Relaxed point defects in ScSi3 (Cmcm)

Each is one defect in a periodic cell, named by the atoms that it adds and removes. Nearby atoms may have rearranged, and its site needn't be the most stable one. Unless it was free, the lattice is the bulk crystal's, which may come from another functional.

One interstitial Si atom (Sc18Si55), relaxed in r2SCAN with the lattice free:
73
Lattice="0 0 -11.1283 -5.6295 -9.6808 0 0 19.3616 0" pbc="T T T"
Sc -5.618 -8.095 -10.206
Si -3.723 -6.045 -10.206
Si -4.189 -3.734 -10.206
Si -1.874 -2.908 -10.206
Si -5.625 -0.746 -10.206
Si -1.874 -0.556 -10.206
Sc -3.759 1.586 -10.206
Si -1.874 3.667 -10.206
Si -5.188 5.946 -10.206
Si -1.874 6.034 -10.206
Si -3.751 8.935 -10.206
Sc -1.874 11.235 -10.206
Si -0.025 13.317 -10.206
Sc -3.74 -1.592 -8.363
Si -1.874 13.318 -8.375
Sc -0.008 17.77 -8.363
Si -5.62 0.714 -8.348
Si -1.874 0.778 -8.307
Si -3.717 3.639 -8.337
Si -0.03 3.639 -8.337
Si -3.717 6.011 -8.277
Si -0.03 6.011 -8.277
Sc -1.874 8.101 -8.339
Si -3.756 10.394 -8.348
Si -1.874 15.628 -7.92
Sc -5.618 -8.115 -6.482
Si -3.757 -6.049 -6.472
Si -3.817 -3.676 -6.466
Si -5.624 -0.75 -6.498
Si -1.874 -0.754 -6.503
Sc -3.758 1.566 -6.482
Si -5.62 3.631 -6.472
Si -1.874 3.63 -6.504
Si -5.56 6.004 -6.466
Si -1.874 6.003 -6.455
Si -3.753 8.931 -6.498
Sc -1.874 11.251 -6.499
Si -5.602 -6.03 -4.642
Sc -3.763 -1.582 -4.642
Si -1.874 0.704 -4.642
Si -3.775 3.65 -4.642
Si -3.71 6.02 -4.642
Si -0.038 6.02 -4.642
Sc -5.614 8.099 -4.642
Sc -1.874 8.098 -4.642
Si -3.746 10.397 -4.642
Si -0.001 10.397 -4.642
Si -1.874 13.339 -4.642
Si -1.874 15.704 -4.642
Sc -5.618 -8.115 -2.802
Si -3.757 -6.049 -2.812
Si -3.817 -3.676 -2.818
Si -5.624 -0.75 -2.786
Si -1.874 -0.754 -2.781
Sc -3.758 1.566 -2.802
Si -5.62 3.631 -2.812
Si -1.874 3.63 -2.78
Si -5.56 6.004 -2.818
Si -1.874 6.003 -2.83
Si -3.753 8.931 -2.786
Sc -1.874 11.251 -2.785
Si -1.874 15.628 -1.364
Si -1.874 0.778 -0.977
Si -3.717 6.011 -1.007
Si -0.03 6.011 -1.007
Sc -3.74 -1.592 -0.922
Si -5.62 0.714 -0.937
Si -3.717 3.639 -0.947
Si -0.03 3.639 -0.947
Sc -1.874 8.101 -0.945
Si -3.756 10.394 -0.937
Si -1.874 13.318 -0.909
Sc -0.008 17.77 -0.922
